Relaxed surfaces of Hf3MoCu2 (Cmmm)

Miller indices refer to the conventional cell with roughly a = 4.6 Å, b = 13.8 Å, c = 6.4 Å. A slab's termination, or an adsorbate's site, needn't be the most stable one. Unless it was free, the lattice is the bulk crystal's, which may come from another functional.

A (132) slab (20 Cu, 30 Hf and 10 Mo atoms), relaxed in r2SCAN:
60
Lattice="9.7302 0 0 -3.3197 9.2886 0 0 0 24.1982" pbc="T T F"
Hf 1.21 0.452 7.473
Hf 0.098 3.529 7.5
Hf -1.028 6.657 7.495
Mo 8.333 1.3 7.628
Hf 5.636 2.015 7.598
Hf 4.5 5.183 7.606
Mo 6.15 7.439 7.615
Hf 3.437 8.241 7.551
Cu 2.849 2.771 7.696
Cu 7.205 4.35 7.738
Cu 1.701 5.898 7.676
Cu 0.649 8.965 7.722
Cu 0.733 2.001 9.711
Mo 5.027 3.533 9.744
Cu -0.466 5.085 9.694
Cu -1.521 8.229 9.724
Cu 6.05 0.417 9.816
Hf 3.379 1.224 9.824
Hf 7.73 2.737 9.827
Hf 2.28 4.329 9.792
Hf 6.585 5.914 9.837
Mo 3.855 6.685 9.826
Hf 1.142 7.407 9.817
Hf 5.491 8.984 9.819
Hf 1.196 0.436 12.086
Cu 8.195 1.201 12.099
Hf 5.463 1.965 12.112
Mo 2.754 2.774 12.099
Hf 0.085 3.534 12.073
Cu 7.093 4.282 12.079
Hf 4.37 5.056 12.091
Cu 1.67 5.845 12.099
Hf -1.03 6.634 12.107
Cu 5.977 7.407 12.119
Hf 3.255 8.156 12.125
Mo 0.586 8.916 12.099
Hf 3.281 1.177 14.374
Cu 0.609 1.984 14.382
Hf 7.579 2.706 14.38
Hf 2.198 4.283 14.381
Mo -0.515 5.004 14.372
Hf 6.485 5.776 14.362
Hf 1.06 7.361 14.406
Hf 5.34 8.953 14.371
Cu 5.927 0.401 14.487
Cu 4.861 3.46 14.474
Cu 3.806 6.605 14.505
Mo -1.687 8.157 14.455
Cu 2.691 2.725 16.476
Cu 1.639 5.792 16.522
Cu 5.865 7.34 16.46
Cu 0.491 8.919 16.502
Hf 1.024 0.386 16.6
Mo 8.057 1.101 16.57
Hf -0.097 3.449 16.647
Mo 6.92 4.251 16.584
Hf -1.16 6.507 16.592
Hf 5.449 1.949 16.725
Hf 4.368 5.033 16.703
Hf 3.242 8.161 16.699

A (010) slab (8 Cu, 12 Hf and 4 Mo atoms), relaxed in r2SCAN with the first 8 atoms held:
24
Lattice="4.6546 0 0 0 6.3805 0 0 0 26.6533" pbc="T T F"
Hf 0 1.584 12.135
Cu 2.327 3.19 12.13
Hf 0 4.796 12.135
Mo 2.327 0 12.186
Cu 0 0 14.468
Hf 2.327 1.594 14.468
Cu 0 3.19 14.468
Hf 2.327 4.787 14.468
Hf 0 1.578 7.535
Hf 0 4.802 7.535
Cu 2.327 0 7.656
Cu 2.327 3.19 7.673
Mo 0 0 9.706
Cu 0 3.19 9.734
Hf 2.327 1.592 9.844
Hf 2.327 4.788 9.844
Mo 2.327 0 16.728
Hf 0 1.585 16.804
Hf 0 4.796 16.804
Cu 2.327 3.19 16.86
Mo 0 0 19.005
Cu 0 3.19 18.962
Hf 2.327 1.54 19.079
Hf 2.327 4.84 19.079

A (100) slab (20 Cu, 30 Hf and 10 Mo atoms), relaxed in r2SCAN:
60
Lattice="6.3805 0 0 0 13.9356 0 0 0 24.3092" pbc="T T F"
Hf 1.564 0 7.471
Hf 4.817 0 7.471
Mo 0 2.289 7.636
Hf 1.555 4.582 7.553
Hf 4.826 4.582 7.553
Hf 1.555 9.354 7.553
Hf 4.826 9.354 7.553
Mo 0 11.647 7.636
Cu 3.19 2.289 7.662
Cu 0 6.968 7.683
Cu 3.19 6.968 7.688
Cu 3.19 11.647 7.662
Cu 3.19 0 9.706
Cu 0 0 9.832
Hf 1.577 2.302 9.83
Hf 4.803 2.302 9.83
Cu 3.19 4.609 9.769
Mo 0 4.684 9.811
Hf 1.598 6.968 9.834
Hf 4.782 6.968 9.834
Mo 0 9.252 9.811
Cu 3.19 9.327 9.769
Hf 1.577 11.634 9.83
Hf 4.803 11.634 9.83
Hf 1.605 0 12.155
Hf 4.775 0 12.155
Mo 0 2.291 12.155
Cu 3.19 2.348 12.155
Hf 1.587 4.63 12.155
Hf 4.793 4.63 12.155
Cu 0 6.968 12.155
Cu 3.19 6.968 12.155
Hf 1.587 9.306 12.155
Hf 4.793 9.306 12.155
Mo 0 11.645 12.155
Cu 3.19 11.587 12.155
Cu 0 0 14.477
Hf 1.577 2.302 14.479
Hf 4.803 2.302 14.479
Cu 3.19 4.609 14.54
Mo 0 4.684 14.498
Hf 1.598 6.968 14.475
Hf 4.782 6.968 14.475
Mo 0 9.252 14.498
Cu 3.19 9.327 14.54
Hf 1.577 11.634 14.479
Hf 4.803 11.634 14.479
Cu 3.19 0 14.603
Cu 3.19 2.289 16.647
Cu 0 6.968 16.626
Cu 3.19 6.968 16.621
Cu 3.19 11.647 16.647
Mo 0 2.289 16.673
Mo 0 11.647 16.673
Hf 1.564 0 16.838
Hf 4.817 0 16.838
Hf 1.555 4.582 16.756
Hf 4.826 4.582 16.756
Hf 1.555 9.354 16.756
Hf 4.826 9.354 16.756

A (001) slab (8 Cu, 12 Hf and 4 Mo atoms), relaxed in r2SCAN with the first 12 atoms held:
24
Lattice="4.6546 0 0 -2.3273 6.9678 0 0 0 26.1644" pbc="T T F"
Cu 2.327 0 10.69
Mo 0 2.282 10.69
Mo 2.327 4.686 10.69
Hf 0 0 12.284
Hf 2.327 2.332 12.274
Hf 0 4.635 12.274
Cu 2.327 0 13.88
Cu 0 2.337 13.88
Cu 2.327 4.63 13.88
Hf 0 0 15.477
Hf 2.327 2.332 15.486
Hf 0 4.635 15.486
Cu 2.327 0 7.63
Cu 0 2.349 7.63
Cu 2.327 4.619 7.63
Hf 0 0 9.076
Hf 2.327 2.336 9.099
Hf 0 4.631 9.099
Mo 0 2.276 17.142
Mo 2.327 4.691 17.142
Cu 2.327 0 17.184
Hf 0 0 18.609
Hf 2.327 2.339 18.608
Hf 0 4.629 18.608

A (021) slab (24 Cu, 36 Hf and 12 Mo atoms), relaxed in r2SCAN:
72
Lattice="9.3092 0 0 -2.3273 9.4478 0 0 0 29.1169" pbc="T T F"
Cu 4.655 9.408 7.862
Hf 4.653 6.685 8.048
Hf -0.007 6.789 8.05
Cu -0.066 3.805 8.51
Cu 4.71 3.777 8.516
Hf 0.057 0.993 8.679
Hf 4.591 0.98 8.676
Mo 2.339 7.737 9.122
Mo 6.96 7.755 9.13
Cu 6.977 2.201 9.201
Hf 2.318 4.927 9.411
Hf 6.981 4.964 9.451
Cu 2.327 2.183 9.911
Hf 0.002 8.821 10.253
Hf 4.644 8.87 10.295
Mo -0.001 6 10.639
Mo 4.647 5.996 10.656
Hf -0.078 3.188 10.998
Hf 4.726 3.18 11.002
Cu 0.032 0.442 11.411
Cu 4.618 0.435 11.411
Hf 2.317 7.067 11.811
Hf 6.986 7.103 11.821
Cu 2.321 4.239 12.075
Cu 6.984 4.403 12.285
Hf 2.323 1.523 12.627
Hf 6.985 1.532 12.624
Cu 4.647 8.148 13.019
Cu 0.005 8.194 12.972
Hf 0.03 5.369 13.401
Hf 4.616 5.369 13.378
Mo -0.005 2.615 13.733
Mo 4.658 2.619 13.739
Hf 2.33 9.275 14.162
Hf 6.98 9.264 14.187
Cu 6.954 6.371 14.473
Cu 2.356 6.556 14.644
Hf 2.329 3.663 14.93
Hf 6.979 3.652 14.955
Mo 2.332 0.864 15.384
Mo 6.978 0.86 15.378
Hf -0.03 7.557 15.716
Hf 4.693 7.558 15.739
Cu -0.005 4.733 16.145
Cu 4.662 4.779 16.097
Hf 4.651 1.948 16.493
Hf 0.005 1.956 16.49
Cu 2.325 8.524 16.832
Cu 6.988 8.688 17.042
Hf 2.324 5.824 17.296
Hf 6.993 5.86 17.306
Cu 2.295 3.037 17.706
Cu 7.019 3.044 17.706
Hf 2.405 0.291 18.119
Hf 6.91 0.299 18.114
Mo 0.001 6.927 18.478
Mo 4.662 6.931 18.461
Hf 4.665 4.057 18.822
Hf -0.002 4.106 18.864
Cu 0.001 1.296 19.206
Hf 2.328 7.963 19.666
Hf 6.991 8 19.706
Cu 4.659 1.279 19.916
Mo 2.349 5.172 19.987
Mo 6.97 5.19 19.994
Hf 2.27 2.487 20.438
Hf 7.046 2.499 20.441
Cu 0.066 9.122 20.607
Cu 4.6 9.15 20.601
Hf 0.007 6.138 21.067
Hf 4.657 6.242 21.068
Cu 4.654 3.519 21.255

A (133) slab (24 Cu, 36 Hf and 12 Mo atoms), relaxed in r2SCAN with the first 30 atoms held:
72
Lattice="9.8639 0 0 -0.02 11.7476 0 0 0 25.2728" pbc="T T F"
Hf 3.275 8.121 10.63
Hf 6.569 8.132 10.625
Hf 9.844 8.121 10.618
Cu 1.624 5.865 11.072
Cu 4.922 5.874 11.077
Cu 8.22 5.883 11.083
Hf 0 3.627 11.537
Hf 3.274 3.615 11.529
Hf 6.569 3.626 11.525
Mo 1.612 1.356 11.955
Mo 4.957 1.404 11.986
Cu 8.217 1.38 11.97
Hf 3.275 10.893 12.411
Hf 6.549 10.881 12.404
Hf 9.844 10.882 12.415
Cu 1.627 8.635 12.863
Cu 4.926 8.643 12.869
Cu 8.193 8.626 12.857
Hf 3.275 6.387 13.311
Hf 6.569 6.388 13.322
Hf 9.844 6.376 13.315
Mo 8.181 4.117 13.74
Cu 4.922 4.141 13.756
Mo 1.663 4.165 13.771
Hf 0 1.906 14.197
Hf 3.274 1.895 14.19
Hf 6.569 1.895 14.201
Cu 4.898 11.387 14.643
Cu 8.197 11.395 14.649
Cu 1.631 11.404 14.655
Cu 1.652 0.274 7.645
Cu 8.246 0.252 7.641
Cu 4.946 0.26 7.658
Hf 0.003 9.777 7.997
Hf 3.237 9.81 8.035
Hf 6.619 9.816 8.04
Mo 1.693 7.588 8.526
Mo 8.178 7.574 8.522
Cu 4.918 7.636 8.572
Hf 0 5.445 8.811
Hf 3.266 5.445 8.843
Hf 6.583 5.442 8.841
Cu 1.63 3.217 9.423
Cu 4.928 3.208 9.397
Cu 8.229 3.204 9.433
Hf 0.017 0.932 9.695
Hf 3.295 0.935 9.718
Hf 6.582 0.907 9.7
Mo 4.89 10.379 10.117
Cu 1.623 10.404 10.234
Mo 8.249 10.422 10.188
Hf 3.248 9.134 15.048
Hf 6.529 9.134 15.043
Hf 0.005 9.153 15.029
Cu 1.644 6.735 15.605
Mo 4.866 6.825 15.574
Mo 8.225 6.875 15.66
Hf 3.274 4.598 16.011
Hf 6.567 4.624 16.004
Hf 9.828 4.583 15.991
Cu 1.629 2.271 16.277
Cu 4.933 2.289 16.26
Cu 8.207 2.255 16.294
Hf 3.281 0.091 16.891
Hf 6.559 0.061 16.89
Hf 9.861 0.058 16.878
Cu 8.184 9.632 17.089
Mo 1.576 9.687 17.158
Mo 4.94 9.693 17.153
Hf 0.035 7.549 17.609
Hf 6.488 7.511 17.638
Hf 3.249 7.569 17.685

A (152) slab (24 Cu, 36 Hf and 12 Mo atoms), relaxed in r2SCAN with the first 29 atoms held:
72
Lattice="9.7302 0 0 1.9573 11.1149 0 0 0 25.8711" pbc="T T F"
Mo 6.983 4.382 10.718
Cu 9.174 2.047 11.328
Hf 9.662 4.825 11.328
Cu 10.152 7.605 11.328
Hf 10.642 10.384 11.327
Mo 3.592 10.827 11.938
Hf 2.152 2.48 11.979
Cu 2.652 5.263 11.976
Hf 3.145 8.047 11.966
Hf 4.358 0.142 12.603
Cu 4.851 2.926 12.593
Hf 5.351 5.709 12.59
Mo 5.869 8.477 12.631
Cu 7.082 0.584 13.241
Hf 7.572 3.364 13.24
Cu 8.06 6.142 13.241
Hf 8.549 8.92 13.242
Hf 9.805 1.027 13.879
Mo 10.251 3.807 13.851
Hf 10.769 6.574 13.892
Cu 11.269 9.357 13.889
Mo 2.799 1.456 14.544
Hf 3.245 4.236 14.516
Cu 3.738 7.021 14.506
Hf 4.238 9.804 14.503
Hf 5.478 1.899 15.155
Cu 5.968 4.679 15.154
Hf 6.459 7.458 15.154
Cu 6.947 10.236 15.154
Hf 3.252 2.249 7.632
Hf 4.117 7.808 7.713
Cu 3.747 4.977 7.773
Cu 4.79 10.57 7.756
Hf 7.439 11.018 8.118
Mo 5.755 2.639 8.22
Hf 6.349 5.413 8.246
Cu 6.824 8.259 8.348
Hf 8.507 3.026 8.777
Hf 9.639 8.677 8.757
Mo 8.041 0.223 8.864
Cu 9.001 5.898 8.934
Hf 1.023 0.709 9.392
Cu 1.55 3.463 9.42
Hf 1.992 6.265 9.399
Cu 2.531 9.041 9.478
Cu 3.787 1.156 10.032
Mo 4.688 6.754 10
Hf 4.254 3.918 10.117
Hf 5.262 9.545 10.103
Cu 7.958 9.907 10.584
Hf 6.47 1.588 10.699
Hf 7.476 7.181 10.702
Mo 9.148 7.925 15.725
Cu 8.187 2.379 15.801
Hf 8.691 5.147 15.763
Hf 9.67 10.676 15.775
Hf 1.179 2.84 16.448
Mo 1.706 5.62 16.391
Cu 0.671 0.098 16.457
Hf 2.175 8.393 16.474
Cu 3.909 3.226 16.892
Cu 4.952 8.745 16.885
Hf 3.399 0.449 17.026
Hf 4.291 5.945 17.083
Cu 7.088 6.365 17.515
Mo 6.124 0.924 17.585
Hf 6.496 3.601 17.653
Hf 7.579 9.21 17.692
Cu 9.139 4.13 18.088
Hf 8.67 1.315 18.195
Hf 9.833 6.916 18.185
Mo 10.135 9.577 18.191

A (130) slab (16 Cu, 24 Hf and 8 Mo atoms), relaxed in r2SCAN with the first 24 atoms held:
48
Lattice="6.3805 0 0 0 9.8639 0 0 0 26.5434" pbc="T T F"
Hf 1.584 0 10.788
Hf 4.796 0 10.788
Hf 1.594 3.295 10.795
Hf 4.787 3.295 10.795
Hf 1.584 6.589 10.802
Hf 4.796 6.589 10.802
Cu 0 1.647 12.439
Cu 3.19 1.647 12.439
Mo 0 4.907 12.41
Cu 3.19 4.946 12.449
Cu 3.19 8.213 12.428
Mo 0 8.252 12.467
Hf 1.594 0 14.083
Hf 4.787 0 14.083
Hf 1.584 3.295 14.09
Hf 4.796 3.295 14.09
Hf 1.584 6.569 14.076
Hf 4.796 6.569 14.076
Mo 0 1.612 15.698
Cu 3.19 1.651 15.737
Cu 3.19 4.918 15.716
Cu 0 8.217 15.727
Cu 3.19 8.217 15.727
Mo 0 4.957 15.755
Hf 1.603 0.013 7.614
Hf 4.778 0.013 7.614
Hf 1.583 3.351 7.586
Hf 4.797 3.351 7.586
Hf 1.588 6.518 7.592
Hf 4.792 6.518 7.592
Mo 0 1.71 9.008
Cu 3.19 1.723 9.035
Mo 0 8.167 8.983
Cu 3.19 8.163 9.036
Cu 0 4.943 9.222
Cu 3.19 4.925 9.212
Hf 1.557 3.247 17.417
Hf 4.823 3.247 17.417
Hf 1.567 6.597 17.4
Hf 4.813 6.597 17.4
Hf 1.581 9.846 17.426
Hf 4.8 9.846 17.426
Mo 0 1.612 18.849
Cu 3.19 1.65 18.916
Cu 0 4.945 18.883
Cu 3.19 4.934 18.916
Mo 0 8.132 18.866
Cu 3.19 8.157 18.923

A (111) slab (12 Cu, 18 Hf and 6 Mo atoms), relaxed in r2SCAN with the first 14 atoms held:
36
Lattice="7.3462 0 0 -1.4746 7.7589 0 0 0 25.5764" pbc="T T F"
Hf 4.397 4.78 10.815
Cu 2.217 3.045 11.13
Hf 0 1.311 11.43
Mo 3.707 7.348 11.742
Hf 1.475 5.621 12.031
Cu -0.737 3.879 12.337
Hf 4.397 2.138 12.643
Mo 2.165 0.411 12.931
Hf 5.872 6.448 13.244
Cu 3.655 4.714 13.543
Hf 1.475 2.979 13.858
Cu 6.609 1.256 14.152
Hf 2.922 7.292 14.446
Cu 0.742 5.557 14.761
Cu 3.436 0.574 7.818
Hf -0.03 6.39 7.923
Mo 5.247 4.941 8.277
Hf 2.894 3.234 8.453
Cu 0.865 1.263 8.854
Hf 4.39 7.432 9.001
Mo 2.149 5.646 9.327
Hf -0.015 3.879 9.633
Cu 5.055 2.214 9.836
Hf 2.938 0.456 10.258
Cu -0.777 6.508 10.535
Hf 5.895 3.816 15.028
Mo 3.705 2.095 15.42
Hf 1.417 0.358 15.67
Cu 5.163 6.31 16.002
Hf 2.928 4.672 16.288
Mo 0.707 2.965 16.508
Hf 5.868 1.129 16.886
Cu 2.081 7.252 16.993
Hf -0.007 5.384 17.406
Cu 5.176 3.662 17.495
Hf 2.798 2.018 17.891

A (110) slab (24 Cu, 36 Hf and 12 Mo atoms), relaxed in r2SCAN:
72
Lattice="6.3805 0 0 0 14.6924 0 0 0 28.2446" pbc="T T F"
Cu 0 0.608 7.719
Cu 3.19 0.676 7.667
Hf 1.565 2.887 8.366
Hf 4.816 2.887 8.366
Hf 1.571 10.383 8.369
Hf 4.809 10.383 8.369
Mo 0 12.433 9.021
Mo 0 4.99 9.054
Cu 3.19 5.018 9.118
Cu 3.19 12.474 9.072
Hf 1.566 7.277 9.61
Hf 4.815 7.277 9.61
Hf 1.587 14.657 9.723
Hf 4.793 14.657 9.723
Cu 3.19 9.425 10.372
Mo 0 9.452 10.37
Mo 0 2.119 10.497
Cu 3.19 2.271 10.558
Hf 1.569 4.432 11.196
Hf 4.812 4.432 11.196
Hf 1.582 11.743 11.176
Hf 4.799 11.743 11.176
Cu 3.19 6.69 11.768
Cu 0 6.679 11.872
Cu 3.19 13.919 11.919
Cu 0 13.955 11.962
Hf 1.587 8.811 12.639
Hf 4.793 8.811 12.639
Hf 1.585 1.444 12.679
Hf 4.796 1.444 12.679
Cu 3.19 3.595 13.342
Mo 0 3.722 13.408
Mo 0 11.043 13.404
Cu 3.19 10.99 13.392
Hf 1.602 5.895 14.094
Hf 4.778 5.895 14.094
Hf 1.602 13.195 14.15
Hf 4.778 13.195 14.15
Mo 0 0.675 14.837
Mo 0 8.047 14.84
Cu 3.19 0.802 14.903
Cu 3.19 8.099 14.853
Hf 1.585 2.953 15.565
Hf 4.796 2.953 15.565
Hf 1.587 10.278 15.606
Hf 4.793 10.278 15.606
Cu 0 5.134 16.282
Cu 3.19 5.17 16.326
Cu 0 12.41 16.373
Cu 3.19 12.399 16.477
Hf 1.569 14.657 17.048
Hf 4.812 14.657 17.048
Hf 1.582 7.346 17.069
Hf 4.799 7.346 17.069
Cu 3.19 2.126 17.686
Mo 0 2.278 17.747
Mo 0 9.637 17.874
Cu 3.19 9.664 17.873
Hf 1.587 4.432 18.522
Hf 4.793 4.432 18.522
Hf 1.566 11.813 18.635
Hf 4.815 11.813 18.635
Cu 3.19 14.071 19.126
Cu 3.19 6.615 19.173
Mo 0 6.657 19.223
Mo 0 14.099 19.191
Hf 1.565 1.51 19.878
Hf 4.816 1.51 19.878
Hf 1.571 8.707 19.876
Hf 4.809 8.707 19.876
Cu 0 3.789 20.525
Cu 3.19 3.72 20.577

A (133) slab (24 Cu, 36 Hf and 12 Mo atoms), relaxed in r2SCAN with the first 27 atoms held:
72
Lattice="9.8639 0 0 -0.02 11.7476 0 0 0 25.7204" pbc="T T F"
Cu 1.624 5.865 11.066
Cu 4.922 5.874 11.072
Cu 8.22 5.883 11.077
Hf 0 3.627 11.531
Hf 3.274 3.615 11.523
Hf 6.569 3.626 11.519
Mo 1.612 1.356 11.949
Mo 4.957 1.404 11.98
Cu 8.217 1.38 11.964
Hf 3.275 10.893 12.406
Hf 6.549 10.881 12.398
Hf 9.844 10.882 12.41
Cu 1.627 8.635 12.857
Cu 4.926 8.643 12.863
Cu 8.193 8.626 12.852
Hf 3.275 6.387 13.305
Hf 6.569 6.388 13.317
Hf 9.844 6.376 13.309
Mo 8.181 4.117 13.735
Cu 4.922 4.141 13.75
Mo 1.663 4.165 13.766
Hf 0 1.906 14.191
Hf 3.274 1.895 14.184
Hf 6.569 1.895 14.196
Cu 1.631 11.404 14.649
Cu 4.898 11.387 14.637
Cu 8.197 11.395 14.643
Cu 1.654 0.244 7.677
Hf 0.03 9.749 8.032
Hf 6.634 9.746 8.09
Hf 3.201 9.771 8.107
Mo 1.68 7.568 8.564
Cu 4.913 7.644 8.624
Mo 8.193 7.58 8.558
Hf -0.006 5.427 8.827
Hf 3.273 5.454 8.837
Hf 6.576 5.472 8.824
Cu 1.649 3.202 9.401
Cu 4.943 3.264 9.43
Cu 8.188 3.233 9.462
Hf 0 0.924 9.704
Hf 3.304 0.934 9.725
Hf 6.57 0.885 9.726
Mo 4.899 10.383 10.075
Mo 8.248 10.429 10.162
Cu 1.615 10.425 10.262
Hf 0.007 8.12 10.676
Hf 3.249 8.105 10.693
Hf 6.59 8.13 10.675
Hf 0.002 9.15 15.031
Hf 3.25 9.13 15.044
Hf 6.535 9.142 15.028
Mo 4.864 6.848 15.532
Cu 1.633 6.762 15.595
Mo 8.226 6.896 15.594
Hf 3.263 4.6 16.037
Hf 6.548 4.604 15.984
Hf 9.815 4.579 16.007
Cu 1.64 2.276 16.259
Cu 4.902 2.314 16.278
Cu 8.209 2.301 16.32
Hf 0.008 0.072 16.863
Hf 3.265 0.081 16.891
Hf 6.55 0.069 16.874
Mo 4.913 9.711 17.14
Cu 8.213 9.656 17.071
Mo 1.565 9.661 17.175
Hf -0.004 7.501 17.637
Hf 3.279 7.526 17.692
Hf 6.517 7.57 17.669
Cu 5.122 5.339 18.082
Cu 7.978 5.327 18.062

A (112) slab (16 Cu, 24 Hf and 8 Mo atoms), relaxed in r2SCAN:
48
Lattice="7.3462 0 0 -2.9492 10.8938 0 0 0 24.4962" pbc="T T F"
Hf 2.94 1.669 7.64
Mo 2.155 4.098 7.741
Hf 1.529 7.049 7.685
Cu 0.575 9.782 7.718
Hf 0.008 2.826 8.343
Hf -1.511 8.201 8.351
Cu 0.866 0.093 8.564
Cu -0.651 5.557 8.582
Hf 4.439 4.053 9.115
Hf 2.926 9.48 9.189
Cu 5.116 1.353 9.279
Mo 3.678 6.763 9.263
Mo 0.678 7.9 10.042
Cu 2.233 2.483 10.11
Hf 1.502 5.164 10.144
Hf 0.022 10.66 10.118
Cu -0.736 3.663 10.886
Hf -1.523 6.391 10.949
Cu -2.19 9.133 10.879
Hf -0.006 0.962 10.955
Hf 4.415 2.12 11.836
Cu 3.704 4.795 11.781
Hf 2.937 7.603 11.792
Mo 2.24 10.292 11.801
Mo 2.157 0.601 12.695
Hf 1.46 3.291 12.704
Cu 0.693 6.098 12.715
Hf -0.018 8.774 12.661
Hf 5.92 4.503 13.548
Hf 4.403 9.932 13.542
Cu 6.587 1.761 13.617
Cu 5.133 7.231 13.61
Hf 4.375 0.233 14.378
Hf 2.895 5.73 14.352
Cu 2.164 8.411 14.386
Mo 3.719 2.994 14.454
Mo 0.719 4.131 15.234
Cu -0.72 9.541 15.217
Hf 1.471 1.414 15.307
Hf -0.042 6.84 15.381
Cu 5.048 5.336 15.914
Cu 3.531 10.801 15.932
Hf 5.908 2.693 16.145
Hf 4.389 8.067 16.153
Cu 3.821 1.112 16.778
Hf 2.868 3.844 16.812
Mo 2.242 6.796 16.755
Hf 1.457 9.225 16.856
